Relaxed structures from a DFT study of Mn at the coincidence interface of Rh(111) with Ti-terminated TiN(111)

They can include metastable forms and reference structures, such as a clean host or a free molecule. Learned potentials proposed many of the starting structures, and made any amorphous part.

A slab (MnN39Rh95Ti52, net moment 8.1 μB), relaxed in r2SCAN with the first 42 atoms held:
187
Lattice="10.7495 0 0 -5.3747 9.3093 0 0 0 33.36" pbc="T T F"
N -0.822 3.368 12.535
N 2.042 4.051 12.544
N -2.903 5.515 12.544
N -0.008 6.21 12.513
N 2.861 6.926 12.535
N -2.062 8.337 12.535
N 0.837 9.066 12.544
N 9.095 0.505 12.559
N 1.25 1.18 12.559
N 4.157 1.887 12.59
N 7.029 2.67 12.59
N 4.915 4.766 12.59
N 5.756 7.637 12.559
Ti 10.742 0.004 13.714
Ti 2.906 0.68 13.732
Ti 5.868 1.401 13.734
Ti 8.7 2.19 13.732
Ti 0.792 2.842 13.739
Ti 3.639 3.526 13.734
Ti 6.594 4.394 13.734
Ti -1.244 5.057 13.727
Ti 1.609 5.716 13.727
Ti 4.495 6.453 13.732
Ti -3.324 7.202 13.739
Ti -0.388 7.858 13.727
Ti 2.509 8.586 13.739
Rh -0.04 1.537 15.825
Rh -0.008 6.21 15.833
Rh 4.056 8.519 15.825
Rh -4.039 8.576 15.825
Rh 8.003 1.464 15.874
Rh 2.625 1.646 15.874
Rh -1.332 3.81 15.857
Rh 1.386 3.95 15.861
Rh -2.662 6.133 15.861
Rh 5.472 6.212 15.874
Rh 2.733 6.264 15.857
Rh 1.253 8.548 15.861
Rh -1.425 8.557 15.857
Rh 5.28 1.582 15.988
Rh 6.731 3.795 15.988
Rh 4.089 3.945 15.988
Ti 10.741 0.005 6.501
Ti 2.886 0.722 6.504
Ti 5.779 1.438 6.508
Ti 8.673 2.153 6.504
Ti 0.819 2.868 6.503
Ti 3.713 3.585 6.508
Ti 6.606 4.3 6.508
Ti -1.249 5.016 6.503
Ti 1.647 5.734 6.504
Ti 4.54 6.449 6.504
Ti -3.317 7.165 6.503
Ti -0.423 7.883 6.503
Ti 2.472 8.599 6.503
N 4.54 0.244 7.633
N 7.434 0.962 7.633
N -0.42 1.676 7.63
N 2.475 2.39 7.633
N 5.367 3.108 7.637
N 8.26 3.824 7.633
N 0.407 4.538 7.63
N 3.3 5.255 7.633
N 6.191 5.971 7.633
N -1.664 6.688 7.63
N 1.233 7.406 7.63
N 4.125 8.121 7.63
N -3.729 8.835 7.63
Ti 9.088 0.485 8.842
Ti 1.235 1.196 8.842
Ti -0.837 3.348 8.843
Ti 2.059 4.058 8.843
Ti -2.905 5.497 8.843
Ti -0.008 6.211 8.838
Ti 2.886 6.925 8.843
Ti 5.778 7.642 8.842
Ti -2.073 8.36 8.843
Ti 0.823 9.077 8.843
Ti 4.13 1.914 8.851
Ti 7.02 2.634 8.851
Ti 4.952 4.776 8.851
N 10.741 0.004 10.096
N 2.889 0.716 10.098
N 5.783 1.44 10.106
N 8.677 2.158 10.098
N 0.825 2.866 10.093
N 3.715 3.581 10.106
N 6.603 4.301 10.106
N -1.249 5.017 10.089
N 1.646 5.733 10.089
N 4.534 6.449 10.098
N -3.321 7.162 10.093
N -0.422 7.882 10.089
N 2.472 8.604 10.093
Ti -0.411 1.68 11.343
Ti 4.117 8.126 11.342
Ti -3.729 8.825 11.343
Ti 4.551 0.238 11.36
Ti 7.446 0.971 11.36
Ti 2.477 2.375 11.359
Ti 5.367 3.107 11.387
Ti 8.26 3.836 11.36
Ti 0.413 4.539 11.352
Ti 3.289 5.249 11.361
Ti 6.177 5.977 11.359
Ti -1.665 6.681 11.351
Ti 1.229 7.411 11.352
Rh 1.328 0.795 18.113
Rh 6.672 0.759 18.148
Rh 9.39 0.765 18.113
Rh 0.009 3.123 18.119
Rh 2.682 3.153 18.147
Rh -1.328 5.418 18.137
Rh 6.75 5.411 18.147
Rh 1.34 5.462 18.149
Rh -2.689 7.741 18.118
Rh -0.032 7.752 18.137
Rh 2.659 7.768 18.118
Rh 5.386 7.762 18.114
Rh 3.983 0.775 18.153
Rh 5.369 3.107 18.19
Rh 8.08 3.075 18.154
Rh 4.04 5.473 18.154
Rh 2.665 0 20.319
Rh 5.348 0.005 20.329
Rh 8.053 0.009 20.315
Rh 10.743 0.004 20.308
Rh 1.341 2.332 20.316
Rh 4.018 2.333 20.338
Rh 6.713 2.323 20.346
Rh 9.409 2.318 20.318
Rh 8.064 4.643 20.329
Rh 0.002 4.654 20.328
Rh 2.691 4.674 20.337
Rh 5.378 4.664 20.338
Rh -1.359 6.979 20.321
Rh 1.334 6.999 20.328
Rh 4.029 7.003 20.319
Rh 6.711 6.983 20.317
Rh -0.004 1.554 22.525
Rh 2.681 1.553 22.528
Rh 5.371 1.555 22.536
Rh 8.06 1.554 22.533
Rh -1.339 3.884 22.509
Rh 1.34 3.882 22.525
Rh 4.02 3.889 22.517
Rh 6.717 3.88 22.536
Rh -2.692 6.208 22.522
Rh -0.006 6.212 22.521
Rh 2.684 6.216 22.526
Rh 5.371 6.214 22.528
Rh -4.038 8.537 22.523
Rh -1.351 8.538 22.523
Rh 1.338 8.533 22.508
Rh 4.026 8.542 22.524
Rh 1.337 0.781 24.707
Rh 4.031 0.784 24.708
Rh 6.713 0.794 24.727
Rh 9.393 0.785 24.712
Rh -0.01 3.11 24.7
Rh 2.685 3.111 24.7
Rh 5.381 3.1 24.729
Rh 8.045 3.1 24.727
Rh -1.349 5.427 24.698
Rh 1.337 5.436 24.708
Rh 4.024 5.431 24.7
Rh 6.712 5.427 24.707
Rh -2.693 7.759 24.703
Rh -0.003 7.764 24.697
Rh 2.674 7.768 24.699
Rh 5.366 7.763 24.707
Rh -0.004 0.005 26.864
Rh 2.686 0.004 26.861
Rh -1.326 2.323 26.858
Rh 1.343 2.334 26.866
Rh 4.011 2.322 26.859
Rh -2.688 4.681 26.857
Rh -0.009 4.654 26.857
Rh 2.693 4.655 26.858
Rh 5.371 4.681 26.858
Rh -1.345 6.984 26.862
Rh 1.34 6.996 26.857
Rh 4.025 6.985 26.866
Rh 6.714 6.984 26.861
Rh -0.021 9.301 26.856
Rh 2.702 9.303 26.859
Mn 6.717 2.332 27.021

A slab (MnN39Rh96Ti52, net moment 13.6 μB), relaxed in r2SCAN with the first 42 atoms held:
188
Lattice="10.7495 0 0 -5.3747 9.3093 0 0 0 33.36" pbc="T T F"
N -0.822 3.368 12.535
N 2.042 4.051 12.544
N -2.903 5.515 12.544
N -0.008 6.21 12.513
N 2.861 6.926 12.535
N -2.062 8.337 12.535
N 0.837 9.066 12.544
N 9.095 0.505 12.559
N 1.25 1.18 12.559
N 4.157 1.887 12.59
N 7.029 2.67 12.59
N 4.915 4.766 12.59
N 5.756 7.637 12.559
Ti 10.742 0.004 13.714
Ti 2.906 0.68 13.732
Ti 5.868 1.401 13.734
Ti 8.7 2.19 13.732
Ti 0.792 2.842 13.739
Ti 3.639 3.526 13.734
Ti 6.594 4.394 13.734
Ti -1.244 5.057 13.727
Ti 1.609 5.716 13.727
Ti 4.495 6.453 13.732
Ti -3.324 7.202 13.739
Ti -0.388 7.858 13.727
Ti 2.509 8.586 13.739
Rh -0.04 1.537 15.825
Rh -0.008 6.21 15.833
Rh 4.056 8.519 15.825
Rh -4.039 8.576 15.825
Rh 8.003 1.464 15.874
Rh 2.625 1.646 15.874
Rh -1.332 3.81 15.857
Rh 1.386 3.95 15.861
Rh -2.662 6.133 15.861
Rh 5.472 6.212 15.874
Rh 2.733 6.264 15.857
Rh 1.253 8.548 15.861
Rh -1.425 8.557 15.857
Rh 5.28 1.582 15.988
Rh 6.731 3.795 15.988
Rh 4.089 3.945 15.988
Mn 4.962 4.769 4.383
Ti 2.89 0.727 6.497
Ti 5.773 1.462 6.496
Ti 8.665 2.16 6.497
Ti 0.83 2.871 6.497
Ti 3.722 3.59 6.54
Ti 6.598 4.304 6.54
Ti -1.256 5.016 6.496
Ti 1.671 5.727 6.492
Ti 4.541 6.44 6.535
Ti -3.335 7.147 6.491
Ti -0.423 7.883 6.485
Ti 2.476 8.592 6.496
Ti 5.364 9.302 6.494
N 4.544 0.244 7.621
N 7.431 0.96 7.621
N -0.42 1.676 7.617
N 2.47 2.381 7.636
N 8.27 3.823 7.638
N 0.407 4.543 7.618
N -1.665 6.691 7.617
N 1.231 7.403 7.617
N 4.121 8.13 7.633
N -3.725 8.833 7.618
N 5.368 3.106 7.655
N 3.299 5.255 7.651
N 6.192 5.972 7.651
Ti 9.087 0.485 8.836
Ti 1.235 1.195 8.837
Ti -0.836 3.349 8.838
Ti 2.055 4.054 8.848
Ti -2.898 5.497 8.847
Ti -0.007 6.211 8.827
Ti 2.884 6.931 8.847
Ti 5.777 7.647 8.847
Ti -2.072 8.359 8.832
Ti 0.822 9.077 8.832
Ti 4.126 1.908 8.856
Ti 7.025 2.632 8.857
Ti 4.951 4.776 8.877
N 10.741 0.007 10.095
N 2.888 0.712 10.096
N 5.783 1.439 10.104
N 8.679 2.158 10.098
N 0.823 2.864 10.092
N 3.712 3.578 10.112
N 6.607 4.301 10.112
N -1.245 5.017 10.087
N 1.646 5.733 10.087
N 4.532 6.453 10.104
N -3.32 7.162 10.091
N -0.421 7.882 10.082
N 2.47 8.608 10.091
Ti -0.411 1.68 11.339
Ti 0.412 4.54 11.349
Ti -1.665 6.682 11.349
Ti 1.228 7.41 11.349
Ti 4.117 8.126 11.342
Ti -3.728 8.825 11.34
Ti 4.552 0.237 11.357
Ti 7.445 0.97 11.357
Ti 2.477 2.375 11.359
Ti 5.367 3.106 11.389
Ti 8.26 3.836 11.36
Ti 3.288 5.25 11.363
Ti 6.179 5.977 11.362
Rh 1.329 0.796 18.114
Rh 6.672 0.759 18.148
Rh 9.39 0.765 18.114
Rh 0.009 3.123 18.118
Rh 2.682 3.153 18.148
Rh -1.328 5.418 18.137
Rh 6.751 5.411 18.148
Rh 1.34 5.462 18.137
Rh -2.689 7.74 18.119
Rh -0.032 7.752 18.137
Rh 2.66 7.769 18.119
Rh 5.386 7.762 18.114
Rh 3.984 0.775 18.155
Rh 5.368 3.108 18.191
Rh 8.081 3.075 18.154
Rh 4.04 5.473 18.155
Rh 2.666 0 20.32
Rh 5.35 0.003 20.332
Rh 8.053 0.006 20.318
Rh 10.744 0.004 20.309
Rh -1.338 2.321 20.32
Rh 1.341 2.333 20.318
Rh 4.016 2.335 20.34
Rh 6.713 2.322 20.34
Rh 8.067 4.643 20.332
Rh 0.005 4.656 20.323
Rh 2.689 4.676 20.331
Rh 5.376 4.664 20.34
Rh -1.357 6.979 20.323
Rh 1.335 6.997 20.323
Rh 4.029 7.002 20.32
Rh 6.712 6.982 20.319
Rh -0.002 1.554 22.526
Rh 2.679 1.553 22.529
Rh 5.369 1.554 22.532
Rh 8.063 1.553 22.529
Rh -1.343 3.881 22.524
Rh 1.341 3.884 22.523
Rh 4.026 3.886 22.532
Rh 6.718 3.882 22.532
Rh -2.691 6.21 22.523
Rh -0.004 6.211 22.52
Rh 2.684 6.215 22.524
Rh 5.371 6.216 22.529
Rh -4.038 8.537 22.526
Rh -1.352 8.536 22.524
Rh 1.339 8.538 22.523
Rh 4.028 8.541 22.526
Rh 1.337 0.779 24.71
Rh 4.023 0.779 24.706
Rh 6.713 0.779 24.705
Rh 9.401 0.78 24.709
Rh -0.004 3.107 24.705
Rh 2.681 3.107 24.705
Rh 5.369 3.108 24.707
Rh 8.058 3.106 24.706
Rh -1.349 5.433 24.703
Rh 1.338 5.436 24.703
Rh 4.025 5.437 24.706
Rh 6.713 5.436 24.705
Rh -2.695 7.761 24.706
Rh -0.008 7.762 24.703
Rh 2.681 7.764 24.706
Rh 5.368 7.763 24.71
Rh -0.002 0.005 26.864
Rh 2.686 0.002 26.862
Rh 5.372 0.004 26.859
Rh 8.06 0.006 26.862
Rh -1.344 2.333 26.862
Rh 1.344 2.331 26.862
Rh 4.03 2.33 26.861
Rh 6.717 2.332 26.861
Rh -2.689 4.659 26.859
Rh 0 4.659 26.858
Rh 2.686 4.659 26.859
Rh 5.372 4.659 26.861
Rh -1.346 6.985 26.858
Rh 1.341 6.987 26.858
Rh 4.028 6.987 26.862
Rh 6.716 6.985 26.862

A slab (MnN39Rh96Ti52, net moment 0.2 μB), relaxed in r2SCAN with the first 42 atoms held:
188
Lattice="10.7495 0 0 -5.3747 9.3093 0 0 0 33.36" pbc="T T F"
N -0.822 3.368 12.535
N 2.042 4.051 12.544
N -2.903 5.515 12.544
N -0.008 6.21 12.513
N 2.861 6.926 12.535
N -2.062 8.337 12.535
N 0.837 9.066 12.544
N 9.095 0.505 12.559
N 1.25 1.18 12.559
N 4.157 1.887 12.59
N 7.029 2.67 12.59
N 4.915 4.766 12.59
N 5.756 7.637 12.559
Ti 10.742 0.004 13.714
Ti 2.906 0.68 13.732
Ti 5.868 1.401 13.734
Ti 8.7 2.19 13.732
Ti 0.792 2.842 13.739
Ti 3.639 3.526 13.734
Ti 6.594 4.394 13.734
Ti -1.244 5.057 13.727
Ti 1.609 5.716 13.727
Ti 4.495 6.453 13.732
Ti -3.324 7.202 13.739
Ti -0.388 7.858 13.727
Ti 2.509 8.586 13.739
Rh -0.04 1.537 15.825
Rh -0.008 6.21 15.833
Rh 4.056 8.519 15.825
Rh -4.039 8.576 15.825
Rh 8.003 1.464 15.874
Rh 2.625 1.646 15.874
Rh -1.332 3.81 15.857
Rh 1.386 3.95 15.861
Rh -2.662 6.133 15.861
Rh 5.472 6.212 15.874
Rh 2.733 6.264 15.857
Rh 1.253 8.548 15.861
Rh -1.425 8.557 15.857
Rh 5.28 1.582 15.988
Rh 6.731 3.795 15.988
Rh 4.089 3.945 15.988
Mn 4.947 4.769 4.393
Ti 2.89 0.723 6.495
Ti 5.773 1.46 6.492
Ti 8.669 2.155 6.496
Ti 0.824 2.871 6.495
Ti 3.724 3.594 6.535
Ti 6.592 4.304 6.535
Ti -1.252 5.018 6.494
Ti 1.67 5.728 6.488
Ti 4.543 6.435 6.529
Ti -3.334 7.149 6.487
Ti -0.423 7.883 6.494
Ti 2.472 8.595 6.494
Ti 5.366 9.308 6.493
N 4.544 0.244 7.622
N 7.431 0.961 7.621
N -0.42 1.676 7.621
N 2.468 2.381 7.632
N 8.271 3.822 7.633
N 0.407 4.542 7.618
N -1.665 6.69 7.618
N 1.232 7.403 7.618
N 4.121 8.131 7.629
N -3.726 8.832 7.618
N 5.368 3.104 7.659
N 3.297 5.256 7.655
N 6.193 5.973 7.655
Ti 9.087 0.486 8.836
Ti 1.234 1.195 8.836
Ti -0.835 3.348 8.837
Ti 2.055 4.055 8.846
Ti -2.899 5.498 8.846
Ti -0.006 6.211 8.829
Ti 2.883 6.93 8.846
Ti 5.778 7.647 8.846
Ti -2.074 8.358 8.834
Ti 0.822 9.078 8.834
Ti 4.127 1.908 8.855
Ti 7.024 2.631 8.855
Ti 4.951 4.776 8.881
N 10.74 0.006 10.094
N 2.887 0.713 10.095
N 5.783 1.439 10.103
N 8.679 2.159 10.096
N 0.824 2.864 10.091
N 3.712 3.578 10.111
N 6.607 4.3 10.111
N -1.245 5.016 10.086
N 1.645 5.733 10.086
N 4.533 6.453 10.103
N -3.32 7.162 10.09
N -0.421 7.882 10.083
N 2.471 8.607 10.09
Ti -0.412 1.68 11.34
Ti 0.412 4.54 11.35
Ti -1.665 6.682 11.35
Ti 1.227 7.411 11.35
Ti 4.117 8.126 11.342
Ti -3.728 8.825 11.341
Ti 4.552 0.237 11.358
Ti 7.446 0.97 11.357
Ti 2.477 2.375 11.359
Ti 5.367 3.106 11.389
Ti 8.26 3.836 11.36
Ti 3.288 5.25 11.363
Ti 6.179 5.977 11.362
Rh 1.329 0.796 18.114
Rh 6.672 0.759 18.148
Rh 9.39 0.765 18.114
Rh 0.009 3.123 18.119
Rh 2.682 3.153 18.148
Rh -1.328 5.418 18.137
Rh 6.751 5.411 18.149
Rh 1.34 5.462 18.137
Rh -2.689 7.741 18.12
Rh -0.032 7.752 18.137
Rh 2.66 7.769 18.119
Rh 5.386 7.762 18.114
Rh 3.984 0.775 18.155
Rh 5.368 3.108 18.191
Rh 8.081 3.075 18.154
Rh 4.04 5.473 18.155
Rh 2.666 0 20.321
Rh 5.35 0.003 20.332
Rh 8.053 0.007 20.318
Rh 10.744 0.005 20.309
Rh -1.338 2.321 20.32
Rh 1.341 2.333 20.318
Rh 4.016 2.335 20.34
Rh 6.713 2.322 20.34
Rh 8.067 4.644 20.332
Rh 0.005 4.656 20.323
Rh 2.689 4.676 20.331
Rh 5.377 4.664 20.341
Rh -1.357 6.979 20.323
Rh 1.335 6.997 20.323
Rh 4.029 7.002 20.32
Rh 6.712 6.982 20.319
Rh -0.002 1.554 22.526
Rh 2.679 1.553 22.529
Rh 5.369 1.554 22.532
Rh 8.063 1.553 22.529
Rh -1.343 3.881 22.524
Rh 1.341 3.884 22.523
Rh 4.026 3.886 22.532
Rh 6.718 3.883 22.532
Rh -2.691 6.21 22.524
Rh -0.004 6.211 22.52
Rh 2.684 6.216 22.524
Rh 5.371 6.216 22.529
Rh -4.038 8.537 22.526
Rh -1.352 8.536 22.525
Rh 1.339 8.538 22.523
Rh 4.028 8.541 22.526
Rh 1.337 0.779 24.71
Rh 4.023 0.779 24.706
Rh 6.713 0.78 24.706
Rh 9.401 0.78 24.71
Rh -0.004 3.107 24.706
Rh 2.681 3.108 24.706
Rh 5.369 3.108 24.708
Rh 8.058 3.106 24.706
Rh -1.349 5.433 24.704
Rh 1.338 5.436 24.703
Rh 4.025 5.437 24.706
Rh 6.713 5.436 24.706
Rh -2.695 7.761 24.706
Rh -0.008 7.762 24.704
Rh 2.681 7.764 24.706
Rh 5.368 7.763 24.71
Rh -0.002 0.005 26.864
Rh 2.686 0.003 26.862
Rh 5.372 0.004 26.859
Rh 8.06 0.006 26.862
Rh -1.344 2.333 26.862
Rh 1.344 2.331 26.862
Rh 4.03 2.33 26.861
Rh 6.717 2.332 26.861
Rh -2.689 4.659 26.859
Rh 0 4.659 26.858
Rh 2.686 4.66 26.859
Rh 5.372 4.659 26.861
Rh -1.346 6.985 26.858
Rh 1.341 6.987 26.858
Rh 4.028 6.987 26.862
Rh 6.716 6.985 26.862
